Relaxed surfaces of TaHf2ZrFe8 (P3m1)

Miller indices refer to the conventional cell with roughly a = 5.0 Å, c = 8.1 Å. A slab's termination, or an adsorbate's site, needn't be the most stable one. Unless it was free, the lattice is the bulk crystal's, which may come from another functional.

A (10-10) slab (24 Fe, 6 Hf, 3 Ta and 3 Zr atoms, net moment 48.4 μB), relaxed in r2SCAN with the first 12 atoms held:
36
Lattice="4.9628 0 0 0 8.0955 0 0 0 26.4813" pbc="T T F"
Hf 2.481 4.559 11.809
Fe 0 6.106 11.798
Zr 2.481 7.639 11.809
Fe 1.248 2.037 12.521
Fe 3.715 2.037 12.521
Fe 0 0.029 13.242
Fe 0 4.073 13.242
Fe 1.251 6.106 13.964
Fe 3.712 6.106 13.964
Ta 2.481 0.517 14.675
Fe 0 2.037 14.683
Hf 2.481 3.547 14.675
Fe 2.481 6.088 7.519
Zr 0 7.663 7.496
Hf 0 4.546 7.552
Fe 1.197 2.037 8.312
Fe 3.766 2.037 8.312
Fe 2.481 0.024 8.929
Fe 2.481 4.061 8.927
Fe 1.215 6.098 9.647
Fe 3.748 6.098 9.647
Ta 0 0.497 10.369
Fe 2.481 2.033 10.403
Hf 0 3.553 10.392
Hf 0 4.552 16.123
Fe 2.481 6.099 16.108
Zr 0 7.627 16.058
Fe 1.229 2.045 16.816
Fe 3.734 2.045 16.816
Fe 2.481 0.015 17.578
Fe 2.481 4.069 17.581
Fe 1.198 6.114 18.252
Fe 3.765 6.114 18.252
Ta 0 0.569 18.753
Fe 2.481 1.951 19.027
Hf 0 3.529 18.957

A (0001) slab (16 Fe, 4 Hf, 2 Ta and 2 Zr atoms, net moment 32.6 μB), relaxed in r2SCAN with the first 8 atoms held:
24
Lattice="4.9628 0 0 -2.4814 4.2979 0 0 0 29.6573" pbc="T T F"
Fe 0 0 12.029
Hf 2.481 1.433 12.515
Fe 0 1.444 14.062
Fe -1.231 3.576 14.062
Fe 1.231 3.576 14.062
Zr 2.481 1.433 15.595
Fe 0 0 16.08
Ta 0 2.865 16.568
Zr 2.481 1.433 7.565
Fe 0 0 7.929
Ta 0 2.865 8.609
Fe 1.248 0.72 9.978
Fe 3.715 0.72 9.978
Fe 2.481 2.857 9.978
Hf 0 2.865 11.544
Fe 1.249 0.721 18.094
Fe 3.713 0.721 18.094
Fe 2.481 2.855 18.094
Hf 0 2.865 19.578
Fe 0 0 20.132
Hf 2.481 1.433 20.707
Fe 0 1.448 22.07
Fe -1.227 3.574 22.07
Fe 1.227 3.574 22.07

A (10-11) slab (24 Fe, 6 Hf, 3 Ta and 3 Zr atoms, net moment 49.2 μB), relaxed in r2SCAN with the first 12 atoms held:
36
Lattice="4.9628 0 0 2.4814 9.1656 0 0 0 25.816" pbc="T T F"
Fe 1.231 3.039 11.296
Fe 3.732 3.039 11.296
Fe 2.481 5.16 11.605
Fe 3.73 7.272 11.91
Fe 6.196 7.272 11.91
Hf 2.481 0.668 12.464
Ta 4.963 4.919 13.099
Fe 4.963 2.039 13.179
Fe 2.481 8.732 13.501
Fe 2.481 6.258 13.819
Zr 2.481 3.388 13.908
Hf 4.963 7.596 14.52
Fe 3.758 5.112 7.624
Fe 6.168 5.112 7.624
Fe 4.963 7.177 7.862
Fe 1.211 0.12 8.21
Fe 3.752 0.12 8.21
Hf 4.963 2.705 8.622
Ta 2.481 6.971 9.213
Fe 2.481 4.065 9.368
Fe 2.481 1.602 9.693
Fe 4.963 8.276 10.042
Zr 4.963 5.415 10.146
Hf 4.963 0.466 10.726
Fe 1.243 1.003 15.112
Fe 3.719 1.003 15.112
Fe 4.963 3.142 15.389
Fe 3.711 5.265 15.706
Fe 6.215 5.265 15.706
Hf 2.481 7.816 16.265
Ta 2.481 2.829 16.754
Fe 2.481 0.057 17.003
Fe 4.963 6.687 17.28
Fe 4.963 4.149 17.579
Zr 4.963 1.426 17.686
Hf 2.481 5.403 18.135

A (01-11) slab (24 Fe, 6 Hf, 3 Ta and 3 Zr atoms, net moment 49.1 μB), relaxed in r2SCAN with the first 12 atoms held:
36
Lattice="4.9628 0 0 -2.4814 9.1656 0 0 0 25.7347" pbc="T T F"
Hf 0 5.82 11.296
Fe 0 8.746 11.351
Fe 2.481 2.041 11.68
Fe 2.481 4.49 12.012
Hf 2.481 7.386 12.087
Ta 0 3.143 12.717
Fe 1.231 0.597 13.265
Fe 3.732 0.597 13.265
Fe 0 7.628 13.58
Fe -1.248 5.492 13.899
Fe 1.248 5.492 13.899
Zr 2.481 2.956 14.439
Hf 2.481 3.735 7.646
Fe 2.481 6.583 7.634
Fe 0 0.042 7.904
Fe 0 2.468 8.254
Hf 0 5.413 8.32
Ta 2.481 1.058 8.992
Fe -1.226 7.761 9.437
Fe 1.226 7.761 9.437
Fe 2.481 5.612 9.789
Fe 1.231 3.479 10.111
Fe 3.732 3.479 10.111
Zr 0 0.932 10.671
Hf 2.481 7.877 15.086
Fe 0 1.576 15.171
Fe 0 4.062 15.438
Fe 0 6.526 15.792
Hf 2.481 0.288 16.038
Ta 2.481 5.17 16.42
Fe 1.238 2.71 17.008
Fe 3.725 2.71 17.008
Fe 0 0.454 17.39
Fe -1.287 7.407 17.616
Fe 1.287 7.407 17.616
Zr 0 4.987 18.1

A (10-13) slab (40 Fe, 10 Hf, 5 Ta and 5 Zr atoms, net moment 79.8 μB), relaxed in r2SCAN with the first 20 atoms held:
60
Lattice="4.9628 0 0 2.4814 15.2245 0 0 0 26.2348" pbc="T T F"
Ta 2.481 10.646 10.96
Fe 3.715 13.278 11.103
Fe 6.211 13.278 11.103
Hf 2.481 0.673 11.241
Fe 4.963 4.47 11.879
Fe 2.481 7.96 12.071
Fe 4.963 11.447 12.252
Hf 2.481 15.222 12.86
Fe 1.251 2.635 13.031
Fe 3.712 2.635 13.031
Zr 2.481 5.275 13.184
Ta 4.963 7.006 13.246
Fe 4.963 13.75 13.211
Fe 3.73 9.638 13.388
Fe 6.196 9.638 13.388
Hf 2.481 12.257 13.527
Fe 2.481 0.83 14.164
Fe 4.963 4.32 14.356
Fe 2.481 7.807 14.538
Hf 4.963 11.582 15.146
Fe 2.481 15.13 7.607
Fe 2.481 3.503 7.784
Hf 4.963 7.303 8.342
Fe 2.481 5.739 8.628
Fe 3.724 9.877 8.586
Fe 6.202 9.877 8.586
Zr 2.481 12.517 8.579
Fe 1.263 1.66 8.849
Fe 3.7 1.66 8.849
Ta 4.963 14.339 8.828
Hf 4.963 4.274 8.943
Fe 2.481 8.071 9.589
Fe 4.963 11.648 9.697
Fe 2.481 15.072 9.989
Hf 2.481 3.637 10.583
Fe 1.224 6.267 10.717
Fe 3.739 6.267 10.717
Fe 4.963 2.166 10.928
Zr 4.963 8.923 10.918
Fe 3.721 14.205 15.312
Fe 6.204 14.205 15.312
Zr 4.963 1.666 15.412
Ta 2.481 3.361 15.512
Fe 2.481 10.12 15.503
Fe 1.255 5.994 15.695
Fe 3.707 5.994 15.695
Hf 4.963 8.605 15.787
Fe 2.481 12.427 16.528
Fe 2.481 0.627 16.714
Fe 4.963 4.186 16.835
Hf 2.481 7.969 17.449
Fe 3.754 10.56 17.538
Fe 6.171 10.56 17.538
Ta 2.481 14.945 17.533
Fe 1.263 2.363 17.835
Fe 3.7 2.363 17.835
Fe 4.963 6.508 17.775
Zr 4.963 13.194 17.794
Hf 2.481 4.914 18.046
Fe 4.963 8.759 18.605

A (01-13) slab (40 Fe, 10 Hf, 5 Ta and 5 Zr atoms, net moment 80.1 μB), relaxed in r2SCAN with the first 19 atoms held:
60
Lattice="4.9628 0 0 -2.4814 15.2245 0 0 0 26.221" pbc="T T F"
Ta 0 5.128 11.068
Fe 2.481 1.359 11.661
Fe 2.481 13.086 11.865
Fe 0 9.583 12.071
Zr 2.481 5.824 12.654
Fe 1.231 3.194 12.813
Fe 3.732 3.194 12.813
Hf 0 0.546 12.977
Fe 0 7.295 13.005
Hf 0 14.019 13.072
Fe -1.233 11.392 13.207
Fe 1.233 11.392 13.207
Ta 2.481 8.768 13.353
Fe 0 4.999 13.946
Fe 2.481 1.501 14.15
Fe 2.481 13.223 14.356
Zr 0 9.464 14.939
Fe 1.251 6.833 15.098
Fe 3.712 6.833 15.098
Fe 0 2.301 7.613
Zr 0 13.807 8.07
Fe 0 0.103 8.429
Fe -1.241 11.144 8.357
Fe 1.241 11.144 8.357
Hf 2.481 8.52 8.484
Hf 0 6.638 8.568
Fe 1.215 4.096 8.689
Fe 3.747 4.096 8.689
Ta 2.481 1.537 8.855
Fe 2.481 12.969 9.374
Fe 0 9.41 9.513
Fe 2.481 5.959 9.694
Zr 0 2.184 10.42
Fe -1.225 14.782 10.504
Fe 1.225 14.782 10.504
Fe 2.481 3.685 10.722
Hf 0 12.139 10.681
Hf 2.481 10.379 10.807
Fe -1.242 7.749 10.89
Fe 1.242 7.749 10.89
Hf 2.481 4.204 15.243
Hf 0 2.487 15.285
Fe 2.481 10.939 15.284
Fe -1.249 15.021 15.493
Fe 1.249 15.021 15.493
Ta 0 12.423 15.644
Fe 2.481 8.635 16.225
Fe 0 5.172 16.52
Fe 2.481 1.616 16.638
Fe -1.219 10.482 17.339
Fe 1.219 10.482 17.339
Zr 2.481 13.063 17.305
Hf 0 7.911 17.525
Ta 0 0.826 17.644
Hf 2.481 6.076 17.577
Fe 0 14.563 17.62
Fe 1.236 3.39 17.677
Fe 3.727 3.39 17.677
Fe 0 12.288 18.404
Fe 2.481 8.731 18.612

A (20-21) slab (40 Fe, 10 Hf, 5 Ta and 5 Zr atoms, net moment 82.1 μB), relaxed in r2SCAN with the first 20 atoms held:
60
Lattice="4.9628 0 0 2.4814 16.7516 0 0 0 24.9154" pbc="T T F"
Fe 4.963 15.677 10.616
Fe 2.481 5.169 10.78
Hf 2.481 10.885 10.827
Fe 3.712 13.541 10.796
Fe 6.213 13.541 10.796
Zr 4.963 6.649 11.184
Fe 2.481 2.834 11.654
Ta 2.481 15.781 12.126
Fe 2.481 0.496 12.525
Fe 3.73 8.875 12.512
Fe 6.196 8.875 12.512
Hf 4.963 11.496 12.471
Fe 2.481 6.75 12.693
Hf 4.963 1.958 12.904
Fe 1.231 4.613 12.873
Fe 3.732 4.613 12.873
Fe 2.481 12.994 12.857
Zr 4.963 14.473 13.261
Fe 2.481 10.659 13.731
Ta 4.963 6.853 14.203
Fe 4.963 3.949 7.615
Ta 2.481 0.216 8.295
Hf 2.481 12.581 8.341
Fe 4.963 1.633 8.371
Fe 4.963 7.84 8.52
Fe 3.688 9.995 8.457
Fe 6.237 9.995 8.457
Hf 2.481 3.143 8.731
Fe 4.963 14.16 8.667
Fe 1.207 5.712 8.792
Fe 3.755 5.712 8.792
Zr 2.481 15.581 9.114
Fe 4.963 11.802 9.546
Ta 2.481 7.928 9.91
Hf 4.963 3.679 10.422
Fe 4.963 9.415 10.444
Fe 1.227 1.073 10.458
Fe 3.735 1.073 10.458
Hf 2.481 2.556 14.546
Fe 2.481 8.331 14.591
Fe 3.741 16.697 14.588
Fe 6.185 16.697 14.588
Fe 2.481 14.571 14.766
Fe 4.963 4.057 14.947
Hf 4.963 9.825 14.962
Fe 3.722 12.426 14.964
Fe 6.204 12.426 14.964
Zr 2.481 5.54 15.445
Fe 4.963 1.662 15.832
Ta 4.963 14.625 16.153
Fe 1.21 7.839 16.549
Fe 3.753 7.839 16.549
Hf 2.481 10.405 16.598
Fe 2.481 16.039 16.677
Fe 4.963 5.668 16.791
Hf 2.481 0.776 17.003
Fe 1.263 3.405 16.967
Fe 3.7 3.405 16.967
Fe 4.963 11.947 16.977
Zr 2.481 13.411 17.366

A (10-12) slab (32 Fe, 8 Hf, 4 Ta and 4 Zr atoms, net moment 62.5 μB), relaxed in r2SCAN with the first 18 atoms held:
48
Lattice="4.9628 0 0 0 11.8078 0 0 0 26.5124" pbc="T T F"
Hf 0 6.59 11.151
Fe 2.481 2.769 11.285
Fe 2.481 5.214 11.779
Fe 0 11.12 11.782
Fe 2.481 7.659 12.269
Hf 0 3.81 12.379
Fe 1.248 1.214 12.749
Fe 3.715 1.214 12.749
Ta 2.481 10.412 13.119
Zr 0 8.702 13.393
Fe 1.231 6.082 13.754
Fe 3.732 6.082 13.754
Hf 2.481 3.461 14.098
Fe 0 11.448 14.232
Fe 0 2.085 14.726
Fe 2.481 7.991 14.729
Fe 0 4.53 15.216
Hf 2.481 0.682 15.325
Zr 0 3.166 7.645
Fe 1.239 0.579 7.987
Fe 3.724 0.579 7.987
Hf 2.481 9.784 8.247
Fe 0 5.926 8.397
Fe 2.481 2.457 8.848
Fe 0 8.314 8.84
Fe 0 10.777 9.319
Hf 2.481 6.899 9.401
Fe 1.235 4.35 9.805
Fe 3.728 4.35 9.805
Ta 0 1.746 10.207
Zr 2.481 0.036 10.469
Fe 1.259 9.203 10.779
Fe 3.704 9.203 10.779
Fe 1.224 9.899 15.718
Fe 3.739 9.899 15.718
Ta 0 7.276 16.037
Zr 2.481 5.581 16.272
Fe 1.243 2.932 16.696
Fe 3.719 2.932 16.696
Hf 0 0.385 17.095
Fe 2.481 8.327 17.184
Fe 0 4.834 17.688
Fe 2.481 10.785 17.66
Fe 2.481 1.374 18.14
Hf 0 9.289 18.222
Fe 1.214 6.73 18.517
Fe 3.749 6.73 18.517
Ta 2.481 4.042 18.628

A (11-20) slab (40 Fe, 10 Hf, 5 Ta and 5 Zr atoms, net moment 81.1 μB), relaxed in r2SCAN with the first 24 atoms held:
60
Lattice="8.0955 0 0 0 8.5958 0 0 0 26.1763" pbc="T T F"
Fe 0.029 0 11.232
Fe 4.073 0 11.232
Fe 2.037 1.441 11.232
Hf 4.559 2.865 11.232
Zr 7.639 2.865 11.232
Ta 0.517 5.731 11.232
Hf 3.547 5.731 11.232
Fe 6.106 7.152 11.232
Fe 6.106 0.722 12.483
Fe 2.037 3.577 12.465
Fe 6.106 5.02 12.463
Fe 2.037 7.875 12.48
Ta 0.517 1.433 13.713
Hf 3.547 1.433 13.713
Fe 6.106 2.854 13.713
Fe 0.029 4.298 13.713
Fe 4.073 4.298 13.713
Fe 2.037 5.739 13.713
Hf 4.559 7.163 13.713
Zr 7.639 7.163 13.713
Fe 6.106 0.722 14.944
Fe 2.037 7.875 14.947
Fe 2.037 3.577 14.962
Fe 6.106 5.02 14.964
Fe 6.291 0.677 7.591
Fe 1.952 3.403 7.598
Fe 6.069 4.983 7.573
Fe 1.962 8.181 7.602
Hf 3.615 1.478 8.733
Fe 4.053 4.286 8.747
Hf 4.528 7.124 8.717
Zr 7.655 7.099 8.718
Ta 0.524 1.446 8.844
Fe 6.12 2.836 8.77
Fe 0.014 4.266 8.756
Fe 2.043 5.735 8.772
Fe 6.096 0.694 9.951
Fe 2.044 3.591 10.017
Fe 6.084 5.019 9.996
Fe 2.053 7.87 9.957
Zr 7.62 2.907 16.146
Fe 2.038 1.419 16.163
Hf 4.553 2.856 16.189
Hf 3.554 5.727 16.162
Ta 0.521 5.759 16.199
Fe 6.11 7.161 16.235
Fe 0.024 8.589 16.211
Fe 4.07 8.591 16.222
Fe 2.049 3.521 17.419
Fe 6.077 0.693 17.538
Fe 6.108 5.051 17.465
Fe 2.046 7.888 17.513
Ta 0.402 1.394 18.399
Fe 2.056 5.685 18.467
Hf 3.465 1.453 18.613
Fe 6.074 2.806 18.622
Fe 0.039 4.244 18.578
Fe 4.093 4.288 18.581
Hf 4.552 7.131 18.594
Zr 7.755 7.144 18.732

A (11-22) slab (40 Fe, 10 Hf, 5 Ta and 5 Zr atoms, net moment 80.7 μB), relaxed in r2SCAN with the first 22 atoms held:
60
Lattice="8.5958 0 0 0 9.4956 0 0 0 24.7832" pbc="T T F"
Fe 0 0.879 10.68
Fe 3.576 3.255 10.693
Fe 7.874 3.265 10.676
Fe 4.298 5.629 10.682
Fe 0.721 7.986 10.68
Fe 5.019 7.994 10.667
Hf 5.731 1.293 10.934
Ta 7.163 6.045 10.937
Fe 1.444 2.612 11.742
Fe 2.857 7.341 11.731
Zr 5.731 3.919 12.544
Hf 7.163 8.629 12.52
Fe 3.576 1.968 12.792
Fe 7.874 1.958 12.809
Fe 0 4.333 12.797
Fe 0.721 6.697 12.782
Fe 5.019 6.689 12.795
Fe 4.298 9.077 12.795
Hf 1.433 9.492 13.05
Ta 2.865 4.748 13.052
Fe 7.155 6.044 13.847
Fe 5.742 1.315 13.858
Fe 1.485 5.311 7.64
Fe 2.882 0.324 7.65
Hf 7.129 1.754 8.34
Zr 5.752 6.53 8.295
Fe 4.306 2.117 8.6
Fe 7.929 4.549 8.595
Fe 3.581 4.637 8.597
Fe 0.004 6.891 8.612
Fe 0.739 9.336 8.6
Fe 4.974 9.265 8.601
Hf 1.492 2.634 8.777
Ta 2.828 7.385 8.914
Fe 5.75 3.91 9.608
Fe 7.154 8.633 9.623
Hf 2.855 0.471 10.441
Zr 1.428 5.209 10.459
Zr 1.414 2.631 14.595
Hf 2.865 7.33 14.618
Fe 3.587 0.662 14.933
Fe 7.859 0.668 14.909
Fe 4.31 3.04 14.903
Fe 0.723 5.403 14.931
Fe 5.032 5.413 14.892
Fe 8.594 7.763 14.927
Ta 7.148 3.422 15.128
Hf 5.737 8.197 15.155
Fe 2.857 4.755 15.991
Fe 1.449 9.492 15.999
Hf 7.15 5.973 16.712
Zr 5.782 1.311 16.814
Fe 0.052 1.748 16.943
Fe 5.03 4.057 16.935
Fe 4.283 6.506 16.945
Ta 2.857 2.133 17.007
Fe 0.732 4.117 16.983
Fe 7.878 8.789 16.965
Fe 3.563 8.899 17.007
Hf 1.475 6.867 17.229

A (01-12) slab (32 Fe, 8 Hf, 4 Ta and 4 Zr atoms, net moment 63 μB), relaxed in r2SCAN with the first 18 atoms held:
48
Lattice="4.9628 0 0 0 11.8078 0 0 0 26.5414" pbc="T T F"
Zr 0 1.773 11.151
Fe 2.481 5.574 11.307
Fe 2.481 3.149 11.78
Fe 0 9.05 11.783
Fe 2.481 0.713 12.26
Ta 0 4.526 12.407
Fe 1.248 7.129 12.771
Fe 3.715 7.129 12.771
Hf 2.481 9.732 13.148
Hf 0 11.469 13.393
Fe 1.231 2.29 13.745
Fe 3.732 2.29 13.745
Zr 2.481 4.902 14.098
Fe 0 8.703 14.254
Fe 2.481 0.371 14.729
Fe 0 6.277 14.727
Fe 0 3.842 15.206
Ta 2.481 7.655 15.354
Hf 0 5.153 7.683
Fe 1.23 7.762 7.963
Fe 3.733 7.762 7.963
Zr 2.481 10.461 8.195
Fe 0 2.424 8.39
Fe 0 0.079 8.836
Fe 2.481 5.897 8.844
Fe 0 9.393 9.309
Ta 2.481 1.441 9.509
Fe 1.243 3.984 9.79
Fe 3.72 3.984 9.79
Hf 0 6.592 10.247
Hf 2.481 8.34 10.442
Fe 1.258 10.971 10.767
Fe 3.705 10.971 10.767
Fe 1.231 10.241 15.721
Fe 3.732 10.241 15.721
Hf 0 1.106 16.034
Hf 2.481 2.798 16.291
Fe 1.25 5.414 16.709
Fe 3.713 5.414 16.709
Zr 0 7.935 17.133
Fe 2.481 0.007 17.196
Fe 0 3.498 17.683
Fe 2.481 9.38 17.702
Ta 0 10.84 18.033
Fe 2.481 6.974 18.108
Fe 1.246 1.59 18.55
Fe 3.717 1.59 18.55
Hf 2.481 4.218 18.843

A (11-21) slab (40 Fe, 10 Hf, 5 Ta and 5 Zr atoms, net moment 79.8 μB), relaxed in r2SCAN with the first 24 atoms held:
60
Lattice="8.5958 0 0 4.2979 8.4672 0 0 0 26.4225" pbc="T T F"
Fe 3.576 4.023 11.063
Fe 7.874 4.017 11.082
Fe 7.155 8.233 11.066
Hf 7.163 1.21 11.508
Fe 4.298 1.713 11.663
Hf 1.433 2.178 11.805
Fe 5.019 7.871 12.245
Fe 5.742 3.656 12.258
Fe 9.316 7.867 12.259
Zr 10.028 5.122 12.708
Fe 4.298 5.586 12.85
Ta 7.163 6.052 12.993
Fe 7.874 3.295 13.435
Fe 11.452 7.506 13.438
Fe 3.576 3.29 13.454
Hf 2.865 0.482 13.881
Fe 8.596 0.986 14.035
Hf 5.731 1.45 14.178
Fe 10.04 2.929 14.631
Fe 5.019 7.14 14.632
Fe 9.316 7.144 14.617
Zr 5.731 4.395 15.08
Fe 8.596 4.859 15.222
Ta 2.865 5.325 15.365
Fe 4.762 0.639 7.594
Fe 0.839 0.741 7.594
Fe 5.769 5.234 7.621
Zr 10.062 6.506 7.935
Fe 4.326 7.018 8.197
Ta 7.134 7.521 8.455
Fe 7.147 0.443 8.726
Fe 3.651 4.769 8.745
Fe 7.868 4.825 8.728
Hf 2.821 2.037 9.109
Fe 8.597 2.435 9.275
Hf 5.787 2.898 9.327
Fe 0.708 0.149 9.934
Fe 5.024 0.137 9.861
Fe 10.047 4.419 9.86
Zr 5.711 5.825 10.397
Fe 8.607 6.317 10.486
Ta 11.431 6.777 10.631
Fe 3.57 2.577 15.83
Fe 7.888 2.552 15.831
Fe 7.164 6.781 15.788
Hf 11.464 8.217 16.209
Fe 4.312 0.237 16.401
Hf 1.439 0.735 16.538
Fe 5.738 2.192 17.012
Fe 5.04 6.427 17.009
Fe 9.294 6.389 17.075
Ta 7.211 4.465 17.511
Zr 10.102 3.699 17.555
Fe 4.333 4.126 17.629
Fe 11.486 6.122 18.06
Fe 3.564 1.674 18.181
Fe 7.871 1.882 18.167
Hf 7.225 7.368 18.465
Fe 4.281 8.082 18.608
Hf 5.785 0.093 18.816
